Relaxed point defects in Cu6Zn3Sn3Se4S8 (Cm)

Each is one defect in a periodic cell, named by the atoms that it adds and removes. Nearby atoms may have rearranged, and its site needn't be the most stable one. Unless it was free, the lattice is the bulk crystal's, which may come from another functional.

One interstitial Co atom (CoCu24S32Se16Sn12Zn12, atomic moments summing to 1.1 μB), relaxed in r2SCAN:
97
Lattice="7.7995 -7.7428 -0.0052 7.7995 7.7428 -0.0052 3.8983 0 16.5707" pbc="T T T"
Se 7.909 -3.877 1.211
Se 3.967 -0.009 1.281
Se 11.766 -0.007 1.279
Se 7.872 3.866 1.309
S 11.587 3.869 1.269
S 11.641 -3.879 1.384
S 7.759 -0.005 1.36
S 15.558 -0.015 1.359
Sn 5.809 -3.887 2.616
Zn 9.774 -3.882 2.825
Zn 13.698 -0.111 2.771
Sn 1.938 -0.015 2.821
Sn 9.734 -0.016 2.818
Zn 5.899 0.09 2.769
Sn 5.83 3.857 2.824
Zn 9.806 3.856 2.828
S 9.737 -5.76 4.255
S 9.731 -2.008 4.262
S 13.645 -1.909 4.26
S 5.852 -1.732 4.272
S 13.651 1.717 4.265
S 5.842 1.88 4.268
S 9.752 1.979 4.258
S 9.756 5.735 4.259
Co 5.834 -3.856 4.988
Cu 7.77 -5.782 5.431
Cu 3.935 -1.981 5.447
Cu 11.689 -1.935 5.44
Cu 3.886 1.915 5.449
Cu 7.802 1.916 5.445
Cu 11.732 1.96 5.426
Cu 7.803 5.806 5.445
Cu 7.761 -1.983 5.456
Se 7.662 -3.894 6.909
Se 11.772 -3.881 6.88
Se 3.799 -0.022 6.894
Se 7.883 -0.019 6.907
Se 11.599 -0.002 6.886
Se 15.682 -0.004 6.897
Se 7.705 3.86 6.873
Se 11.829 3.853 6.909
Sn 9.745 -3.88 8.432
Sn 5.834 -0.014 8.412
Sn 13.634 -0.016 8.406
Sn 9.726 3.866 8.427
Zn 13.647 -3.885 8.468
Zn 9.754 -0.004 8.495
Zn 17.549 -0.007 8.488
Zn 13.654 3.853 8.586
S 9.762 -5.867 9.896
S 5.851 -1.97 9.917
S 13.65 -1.996 9.869
S 9.761 -1.891 9.895
S 9.742 1.88 9.895
S 13.652 1.937 9.916
S 5.851 1.967 9.875
S 9.741 5.853 9.895
Cu 11.706 -5.707 11.079
Cu 11.707 -2.058 11.082
Cu 7.813 -1.83 11.095
Cu 15.586 -1.837 11.079
Cu 7.788 1.824 11.081
Cu 15.616 1.808 11.089
Cu 11.683 2.028 11.094
Cu 11.681 5.7 11.093
Se 7.879 -3.882 12.408
Se 3.977 0 12.414
Se 11.775 -0.017 12.409
Se 7.877 3.864 12.409
S 11.641 -3.883 12.46
S 7.738 -0.001 12.46
S 15.538 -0.018 12.459
S 11.63 3.864 12.455
Zn 9.808 -3.886 13.938
Sn 13.62 -3.883 13.897
Zn 5.908 -0.008 13.931
Sn 9.715 -0.001 13.9
Zn 13.705 -0.014 13.929
Sn 17.517 -0.021 13.896
Zn 9.803 3.856 13.939
Sn 13.612 3.861 13.89
S 9.757 -5.778 15.346
S 9.756 -1.987 15.341
S 5.832 -1.891 15.335
S 13.672 -1.894 15.339
S 5.869 1.871 15.342
S 13.632 1.872 15.33
S 9.752 1.978 15.357
S 9.751 5.739 15.354
Cu 11.712 -5.957 16.527
Cu 7.784 -2.037 16.497
Cu 11.713 -1.799 16.511
Cu 15.587 2.026 16.501
Cu 15.603 -2.071 16.558
Cu 11.695 1.824 16.56
Cu 7.802 2.057 16.562
Cu 11.694 5.907 16.553

One interstitial Co atom (CoCu24S32Se16Sn12Zn12, charge +2, atomic moments summing to 2.9 μB), loosely relaxed in r2SCAN:
97
Lattice="7.7995 -7.7428 -0.0052 7.7995 7.7428 -0.0052 3.8983 0 16.5707" pbc="T T T"
Se 7.856 -3.876 1.247
S 11.669 -3.878 1.324
Se 3.979 -0.007 1.282
Se 11.759 -0.002 1.289
Se 7.89 3.869 1.288
S 7.718 0.005 1.352
S 15.538 -0.013 1.353
S 11.642 3.866 1.366
Zn 9.801 -3.886 2.692
Sn 5.833 -3.877 2.792
Sn 1.933 -0.055 2.782
Zn 5.887 -0.002 2.826
Sn 9.702 0.042 2.783
Zn 13.691 -0.002 2.806
Sn 5.84 3.864 2.793
Zn 9.802 3.868 2.833
S 9.729 -5.716 4.22
S 9.781 -2.058 4.225
S 5.854 -1.892 4.239
S 13.641 -1.887 4.228
S 5.835 1.884 4.245
S 13.654 1.88 4.23
S 9.746 1.998 4.266
S 9.744 5.736 4.263
Cu 7.812 -5.744 5.445
Cu 7.824 -1.993 5.416
Cu 11.707 -1.993 5.445
Cu 3.906 -1.931 5.422
Cu 7.791 1.929 5.424
Cu 11.706 1.931 5.42
Cu 3.87 1.985 5.436
Cu 7.787 5.811 5.422
Co 9.751 -3.86 5.811
Se 7.58 -3.871 6.947
Se 3.803 0.008 6.861
Se 7.885 -0.019 6.863
Se 11.603 -0.009 6.857
Se 15.683 0.009 6.864
Se 7.711 3.87 6.873
Se 11.776 3.874 6.88
Se 11.899 -3.881 6.957
Sn 5.841 -0.002 8.384
Sn 13.639 -0.001 8.38
Sn 9.734 3.875 8.394
Sn 9.737 -3.865 8.514
Zn 9.75 0.016 8.471
Zn 17.551 -0.01 8.466
Zn 6.033 3.866 8.628
Zn 13.474 3.876 8.623
S 9.744 -5.878 9.899
S 13.65 -1.952 9.895
S 5.849 -1.947 9.905
S 9.75 -1.858 9.904
S 5.853 1.945 9.905
S 9.749 1.9 9.867
S 13.65 1.949 9.894
S 9.75 5.847 9.869
Cu 11.689 -5.71 11.099
Cu 11.69 -2.031 11.107
Cu 7.799 -1.822 11.11
Cu 15.607 -1.832 11.08
Cu 7.809 1.827 11.091
Cu 15.595 1.819 11.103
Cu 11.683 2.038 11.081
Cu 11.681 5.706 11.085
Se 7.88 -3.872 12.406
Se 3.976 -0.003 12.415
Se 11.775 0.008 12.41
Se 7.883 3.872 12.405
S 11.642 3.871 12.447
S 11.643 -3.873 12.455
S 7.746 0.007 12.466
S 15.545 -0.01 12.458
Zn 9.81 -3.88 13.935
Sn 13.626 -3.874 13.894
Zn 5.909 -0.009 13.938
Sn 9.723 -0.006 13.901
Zn 13.71 -0.002 13.931
Sn 17.522 -0.005 13.896
Zn 9.814 3.865 13.932
Sn 13.618 3.866 13.893
S 9.75 -5.765 15.348
S 9.752 -1.992 15.344
S 5.856 -1.893 15.349
S 13.652 -1.885 15.34
S 5.852 1.879 15.344
S 13.655 1.883 15.343
S 9.758 1.98 15.346
S 9.754 5.751 15.344
Cu 11.7 -5.949 16.536
Cu 7.803 -2.062 16.548
Cu 15.6 -2.037 16.535
Cu 11.696 -1.804 16.537
Cu 11.7 1.819 16.541
Cu 7.802 2.03 16.531
Cu 15.602 2.049 16.544
Cu 11.699 5.917 16.54

One interstitial B atom (BCu24S32Se16Sn12Zn12, charge +3), loosely relaxed in r2SCAN:
97
Lattice="7.7995 -7.7428 -0.0052 7.7995 7.7428 -0.0052 3.8983 0 16.5707" pbc="T T T"
Cu 11.698 -2.056 0.024
Cu 7.802 1.83 0.014
Cu 11.696 2.002 0.031
Cu 3.913 2.076 0.039
Cu 3.864 -2.077 0.254
Cu 8.285 -1.816 0.371
Cu 7.301 5.935 0.386
Se 7.862 -3.904 1.301
Se 3.978 0.019 1.313
Se 11.782 -0.023 1.33
Se 7.907 3.872 1.317
S 11.639 -3.863 1.4
S 7.737 0.04 1.424
S 15.536 0.073 1.414
S 11.635 3.797 1.43
Sn 5.831 3.87 2.839
Sn 5.835 -3.871 2.859
Zn 9.788 -3.875 2.855
Sn 1.934 -0.002 2.853
Zn 5.882 -0.004 2.881
Sn 9.745 0.016 2.861
Zn 13.686 0.02 2.886
Zn 9.797 3.877 2.894
S 9.749 -5.751 4.262
S 9.74 -1.992 4.259
S 5.842 -1.876 4.271
S 13.648 -1.881 4.26
S 5.843 1.888 4.265
S 13.641 1.894 4.284
S 9.741 1.996 4.285
S 9.738 5.759 4.273
Cu 7.805 -5.806 5.43
Cu 3.894 -1.922 5.43
Cu 7.797 -1.928 5.427
Cu 11.693 -1.928 5.416
Cu 3.898 1.946 5.434
Cu 7.786 1.944 5.434
Cu 11.692 1.954 5.443
Cu 7.79 5.823 5.442
Se 11.61 0.004 6.847
Se 7.703 -3.865 6.853
Se 11.78 -3.857 6.862
Se 3.786 0.009 6.856
Se 7.875 0.005 6.867
Se 15.689 0.015 6.879
Se 7.692 3.878 6.858
Se 11.785 3.893 6.866
Sn 9.736 -3.869 8.362
Zn 13.641 -3.856 8.446
Sn 5.826 0.012 8.358
Zn 9.753 -0.002 8.421
Sn 13.636 0.001 8.374
Sn 9.739 3.899 8.358
Zn 13.658 3.883 8.433
Zn 17.555 0.012 8.466
S 5.809 -1.97 9.846
S 9.804 -1.883 9.842
S 9.794 1.889 9.818
S 13.642 2.003 9.85
S 9.771 -5.827 9.87
S 13.673 -1.972 9.859
S 5.793 1.98 9.85
S 9.74 5.857 9.861
Cu 7.802 2.26 10.671
Cu 7.807 -1.818 10.807
Cu 15.599 1.588 10.841
Cu 11.734 -2.034 11.039
Cu 11.668 5.7 11.037
Cu 11.684 -5.697 11.1
Cu 15.605 -1.801 11.062
Cu 11.705 2.05 11.059
Se 11.861 0.006 12.347
S 11.678 -3.859 12.42
Se 3.949 -0.006 12.374
S 15.544 0.031 12.447
Se 7.878 3.865 12.398
S 11.547 3.878 12.389
Se 7.852 -3.682 12.572
S 7.786 -0.393 12.739
Sn 13.439 3.59 13.85
Zn 9.976 -4.103 13.917
Sn 13.632 -3.884 13.893
B 7.81 -1.967 13.878
Zn 13.747 -0.041 13.934
Sn 17.511 -0.018 13.893
Zn 5.733 0.156 13.948
Sn 9.928 0.177 13.929
Zn 9.777 3.884 13.933
S 6.232 -1.991 15.019
S 9.373 -2.022 15.036
S 13.685 -1.899 15.333
S 9.719 5.745 15.34
S 9.743 -5.817 15.398
S 13.658 1.772 15.427
S 5.872 1.909 15.399
S 9.757 2.066 15.425
Cu 11.709 -5.926 16.528

One interstitial B atom (BCu24S32Se16Sn12Zn12, charge +1), relaxed in r2SCAN:
97
Lattice="7.7995 -7.7428 -0.0052 7.7995 7.7428 -0.0052 3.8983 0 16.5707" pbc="T T T"
Cu 7.791 -5.896 -0.002
Cu 3.855 -2.063 0.026
Cu 11.652 -2.012 0.037
Cu 7.859 -1.799 0.057
Cu 3.915 2.072 0.053
Cu 7.581 5.959 0.183
Se 7.884 -3.862 1.318
Se 3.966 0.01 1.325
Se 11.759 0.06 1.293
Se 7.83 3.863 1.329
S 11.616 -3.841 1.394
S 7.758 0.061 1.364
S 15.487 0.081 1.443
S 11.624 3.864 1.396
Sn 5.823 -3.858 2.81
Sn 1.908 0.009 2.829
Zn 5.905 0.019 2.826
Sn 9.724 0.018 2.809
Sn 5.795 3.872 2.838
Zn 9.773 3.875 2.837
Zn 9.784 -3.87 2.864
Zn 13.641 0.041 2.875
S 5.848 -1.865 4.241
S 13.631 -1.87 4.248
S 9.739 -5.75 4.27
S 9.738 -1.97 4.252
S 5.831 1.88 4.264
S 13.627 1.923 4.273
S 9.726 2 4.259
S 9.723 5.756 4.25
Cu 7.787 -5.797 5.427
Cu 3.891 -1.928 5.395
Cu 7.79 -1.927 5.423
Cu 11.684 -1.923 5.419
Cu 3.888 1.938 5.435
Cu 7.779 1.961 5.426
Cu 11.671 1.968 5.418
Cu 7.778 5.826 5.43
Se 3.814 -0.008 6.845
Se 11.654 0.025 6.834
Se 7.703 -3.862 6.866
Se 11.791 -3.861 6.855
Se 7.867 0.018 6.859
Se 15.676 0.015 6.875
Se 7.694 3.889 6.871
Se 11.772 3.893 6.86
Sn 9.755 -3.904 8.364
Sn 5.832 -0.007 8.375
Sn 13.65 -0.003 8.412
Zn 9.779 0.05 8.372
Zn 13.639 3.833 8.441
Sn 9.737 3.911 8.377
Zn 9.767 7.719 8.431
Zn 13.641 -3.866 8.468
S 9.836 -1.846 9.742
S 9.8 -5.891 9.831
S 5.789 -2.011 9.842
S 9.812 1.901 9.826
S 13.657 -1.988 9.877
S 5.79 1.96 9.866
S 13.646 1.985 9.895
S 9.746 5.868 9.868
Cu 7.804 2.232 10.675
Cu 7.835 -2.07 10.769
Cu 15.603 1.741 11.014
Cu 11.682 -5.7 11.14
Cu 11.709 -2.026 11.082
Cu 15.603 -1.866 11.08
Cu 11.712 2.043 11.123
Cu 11.664 5.715 11.112
Se 8.517 -3.97 12.184
Se 11.741 -0.002 12.411
S 15.52 -0.026 12.443
Se 7.936 3.818 12.423
S 11.788 -3.85 12.478
Se 3.967 0.002 12.462
S 11.515 3.877 12.465
B 7.316 -2.589 12.779
S 7.597 -0.753 12.794
Sn 13.72 -3.829 13.93
Sn 17.478 -0.019 13.911
Zn 13.697 0.089 13.933
Sn 13.456 4.183 13.908
Sn 9.78 -0.104 14.018
Zn 9.795 3.843 14.005
Zn 10.12 -3.864 14.094
Zn 5.698 -0.025 14.195
S 13.656 2.06 15.221
S 13.655 -1.821 15.345
S 9.743 -5.772 15.37
S 5.872 1.941 15.401
S 9.727 1.942 15.386
S 9.687 5.749 15.382
S 9.779 -2.044 15.497
S 5.672 -1.814 15.653
Cu 11.734 1.873 16.499
Cu 15.55 2.107 16.511

One interstitial B atom (BCu24S32Se16Sn12Zn12, charge -1), loosely relaxed in r2SCAN:
97
Lattice="7.7995 -7.7428 -0.0052 7.7995 7.7428 -0.0052 3.8983 0 16.5707" pbc="T T T"
Cu 7.829 -5.856 0.006
Cu 11.692 -2.023 0.01
Cu 7.827 -1.754 0.005
Cu 3.896 2.15 0.001
Se 3.965 0.047 1.23
Se 11.726 0.071 1.179
S 15.541 0.021 1.32
S 7.747 0.1 1.3
Se 7.856 3.932 1.266
S 11.651 3.933 1.342
Se 7.916 -3.812 1.355
S 11.575 -3.818 1.452
Zn 13.592 -0.067 2.649
Sn 1.93 -0.128 2.736
Zn 5.937 0.056 2.694
Sn 5.815 -3.879 2.791
Zn 9.788 3.805 2.79
Sn 5.824 3.873 2.801
Sn 9.72 -0.267 2.923
Zn 9.747 -4.034 2.966
S 13.549 1.78 4.087
S 13.595 -1.867 4.214
S 5.771 -1.806 4.155
S 5.847 1.873 4.218
S 9.738 2.001 4.173
S 9.714 5.688 4.226
S 9.773 -5.971 4.256
S 9.661 -2.73 4.983
Cu 7.733 -6.11 5.197
Cu 3.857 -1.971 5.409
Cu 11.656 1.921 5.358
Cu 7.821 1.967 5.357
Cu 7.758 5.786 5.396
Cu 3.937 1.874 5.454
Cu 11.795 -2.075 5.6
Cu 7.516 -1.918 5.606
Se 7.08 -4.162 6.513
B 8.823 -3.353 6.475
Se 11.609 -0.013 6.835
Se 3.818 -0.054 6.884
Se 15.682 -0.049 6.892
Se 7.877 0.055 6.896
Se 11.753 3.842 6.885
Se 7.758 3.864 6.884
Se 12.128 -4.015 7.005
Sn 9.985 -3.663 8.335
Sn 5.835 0.015 8.429
Sn 13.625 -0.012 8.4
Sn 9.752 3.931 8.41
Zn 9.771 -7.652 8.484
Zn 9.79 0.042 8.485
Zn 6.064 3.843 8.634
Zn 13.586 3.86 8.566
S 9.759 -5.699 9.775
S 5.924 -1.973 9.891
S 13.724 -1.949 9.923
S 9.859 -1.787 9.94
S 9.779 1.942 9.869
S 13.674 1.955 9.9
S 9.796 5.92 9.874
S 5.911 1.931 9.968
Cu 11.683 -5.655 11.037
Cu 11.796 -1.984 11.149
Cu 7.873 -1.791 11.105
Cu 15.675 -1.761 11.116
Cu 7.873 1.843 11.137
Cu 15.653 1.878 11.059
Cu 11.716 2.076 11.086
Cu 11.747 5.752 11.071
Se 7.907 -3.836 12.399
S 11.657 -3.847 12.438
Se 3.993 0.055 12.406
Se 7.899 3.915 12.397
S 11.65 3.917 12.434
S 7.782 0.019 12.494
Se 11.807 0.067 12.453
S 15.583 0.071 12.469
Zn 9.837 -3.845 13.927
Sn 13.63 -3.824 13.888
Sn 9.75 0.033 13.95
Sn 17.55 0.038 13.922
Zn 5.921 0.051 13.94
Zn 9.825 3.906 13.923
Sn 13.634 3.91 13.872
Zn 13.746 0.048 13.958
S 9.783 -1.979 15.349
S 5.864 -1.852 15.325
S 13.661 -1.859 15.347
S 5.863 1.942 15.345
S 13.673 1.954 15.335
S 9.743 5.773 15.339
S 9.792 -5.706 15.35
S 9.743 2.047 15.352
Cu 7.816 -2.01 16.518
Cu 11.725 1.898 16.518
Cu 15.619 2.126 16.528
Cu 11.704 5.962 16.502

One interstitial B atom (BCu24S32Se16Sn12Zn12, atomic moments summing to 0.7 μB), loosely relaxed in r2SCAN:
97
Lattice="7.7995 -7.7428 -0.0052 7.7995 7.7428 -0.0052 3.8983 0 16.5707" pbc="T T T"
Cu 11.657 -2.008 0.042
Cu 7.834 -1.782 0.006
Cu 7.91 1.874 -0.001
Cu 3.923 2.097 0.049
Cu 7.587 5.972 0.186
Se 7.889 -3.844 1.311
Se 3.972 0.022 1.317
Se 11.768 0.068 1.298
S 11.615 -3.825 1.416
S 7.763 0.041 1.378
S 15.496 0.093 1.45
Se 7.86 3.889 1.371
S 11.632 3.899 1.397
Sn 5.83 -3.855 2.8
Sn 1.922 0.015 2.82
Zn 5.904 0.022 2.826
Sn 9.729 0.017 2.809
Sn 5.804 3.876 2.838
Zn 9.78 -3.86 2.869
Zn 13.648 0.039 2.876
Zn 9.798 3.89 2.863
S 5.854 -1.865 4.241
S 9.74 -5.747 4.268
S 9.743 -1.964 4.264
S 13.634 -1.868 4.256
S 5.832 1.883 4.265
S 13.634 1.925 4.271
S 9.731 1.995 4.262
S 9.733 5.776 4.265
Cu 7.792 -5.799 5.429
Cu 3.905 -1.926 5.401
Cu 7.792 -1.924 5.428
Cu 11.69 -1.924 5.428
Cu 3.889 1.944 5.432
Cu 7.782 1.957 5.426
Cu 11.679 1.953 5.413
Cu 7.781 5.824 5.433
Se 3.815 -0.004 6.841
Se 11.647 0.022 6.846
Se 11.758 3.881 6.842
Se 7.708 -3.865 6.863
Se 11.788 -3.863 6.865
Se 7.876 0.019 6.867
Se 15.67 0.012 6.877
Se 7.692 3.883 6.872
Sn 9.752 -3.906 8.381
Sn 5.831 -0.021 8.378
Zn 9.778 0.041 8.399
Sn 13.648 -0.01 8.425
Zn 13.626 3.806 8.414
Sn 9.74 3.899 8.383
Zn 9.767 7.707 8.424
Zn 13.64 -3.871 8.471
S 9.806 -5.91 9.817
S 5.735 -2.04 9.791
S 9.834 -1.854 9.757
S 9.822 1.899 9.84
S 13.657 -1.997 9.878
S 5.797 1.953 9.868
S 13.646 1.981 9.885
S 9.742 5.858 9.861
Cu 7.79 -2.137 10.688
Cu 7.81 2.242 10.687
Cu 15.599 1.712 11.004
Cu 11.681 -5.707 11.14
Cu 11.706 -2.018 11.101
Cu 15.604 -1.882 11.088
Cu 11.645 5.691 11.128
Cu 11.717 2.021 11.152
Se 8.511 -4.001 12.146
Se 11.799 -0.015 12.428
S 15.522 -0.04 12.446
Se 7.945 3.811 12.449
S 11.776 -3.856 12.473
Se 3.941 -0.008 12.454
S 11.493 3.863 12.489
B 7.251 -2.657 12.737
S 7.451 -0.859 12.682
Sn 13.702 -3.854 13.929
Sn 17.47 0.019 13.914
Sn 9.662 0.09 13.932
Zn 13.697 0.07 13.934
Sn 13.45 4.121 13.933
Zn 10.073 -3.799 14.071
Zn 9.797 3.86 14.069
Zn 5.704 -0.075 14.153
S 13.661 -1.845 15.347
S 13.687 2.022 15.258
S 9.766 -5.735 15.364
S 9.774 -1.954 15.414
S 5.89 1.902 15.382
S 9.689 5.799 15.391
S 9.807 2.07 15.52
S 5.67 -1.834 15.653
Cu 15.59 2.13 16.53
Cu 11.714 -5.891 16.561
Cu 7.782 -2.038 16.555

One interstitial B atom (BCu24S32Se16Sn12Zn12, charge +2, atomic moments summing to 0.7 μB), loosely relaxed in r2SCAN:
97
Lattice="7.7995 -7.7428 -0.0052 7.7995 7.7428 -0.0052 3.8983 0 16.5707" pbc="T T T"
Cu 11.691 -2.056 0.025
Cu 7.794 1.819 0.007
Cu 11.724 2.005 0.036
Cu 3.912 2.073 0.031
Cu 3.863 -2.055 0.238
Cu 8.29 -1.812 0.372
Cu 7.297 5.942 0.388
Se 7.864 -3.903 1.307
Se 3.985 0.03 1.332
Se 11.801 -0.029 1.348
Se 7.905 3.87 1.31
S 11.641 -3.865 1.403
S 7.728 0.033 1.44
S 15.543 0.077 1.42
S 11.64 3.815 1.417
Sn 5.83 -3.868 2.848
Sn 5.837 3.871 2.831
Zn 9.791 -3.874 2.855
Sn 1.938 0 2.853
Zn 5.883 -0.01 2.894
Sn 9.748 0.016 2.851
Zn 13.696 0.011 2.893
Zn 9.802 3.882 2.883
S 9.749 -5.748 4.265
S 9.744 -1.99 4.261
S 5.839 -1.885 4.28
S 13.656 -1.889 4.268
S 5.846 1.893 4.266
S 13.641 1.897 4.282
S 9.743 2.001 4.28
S 9.74 5.758 4.274
Cu 7.803 -5.798 5.431
Cu 3.891 -1.926 5.44
Cu 7.799 -1.934 5.427
Cu 11.697 -1.931 5.42
Cu 3.9 1.947 5.433
Cu 7.791 1.949 5.434
Cu 11.691 1.958 5.443
Cu 7.798 5.818 5.451
Se 11.618 0.006 6.844
Se 7.701 -3.863 6.866
Se 11.784 -3.858 6.869
Se 3.792 0.013 6.855
Se 7.87 0.003 6.855
Se 15.681 0.021 6.872
Se 7.699 3.877 6.87
Se 11.786 3.891 6.878
Sn 9.741 -3.865 8.372
Sn 5.827 0.005 8.362
Zn 9.749 -0.004 8.405
Sn 13.636 0.009 8.382
Zn 17.549 0.025 8.449
Sn 9.741 3.904 8.376
Zn 13.644 -3.853 8.456
Zn 13.657 3.886 8.457
S 9.81 -1.871 9.817
S 9.781 1.873 9.799
S 5.79 1.976 9.843
S 9.723 5.884 9.836
S 9.766 -5.826 9.867
S 5.82 -1.959 9.852
S 13.67 -1.965 9.858
S 13.636 2.002 9.862
Cu 7.798 2.252 10.676
Cu 7.822 -1.825 10.826
Cu 15.599 1.608 10.868
Cu 11.725 -2.032 11.041
Cu 11.665 5.725 11.015
Cu 11.683 -5.703 11.104
Cu 15.602 -1.81 11.072
Cu 11.686 2.039 11.065
S 11.396 3.901 12.307
S 11.687 -3.857 12.41
Se 3.967 -0.002 12.386
Se 11.858 0.001 12.351
Se 7.872 3.858 12.4
Se 7.941 -3.66 12.535
S 15.549 0.024 12.453
S 7.791 -0.39 12.728
Sn 13.399 3.517 13.801
Zn 9.968 -4.079 13.882
Sn 13.628 -3.899 13.883
B 7.806 -1.974 13.872
Sn 17.521 -0.009 13.894
Sn 9.909 0.184 13.926
Zn 9.771 3.891 13.933
Zn 13.748 -0.045 13.953
Zn 5.75 0.125 13.994
S 6.245 -1.973 15.015
S 9.376 -2.006 15.034
S 13.682 -1.924 15.326
S 9.712 5.754 15.342
S 9.755 -5.797 15.385
S 5.87 1.913 15.403
S 9.754 2.067 15.423
S 13.675 1.661 15.507
Cu 11.707 -5.923 16.529
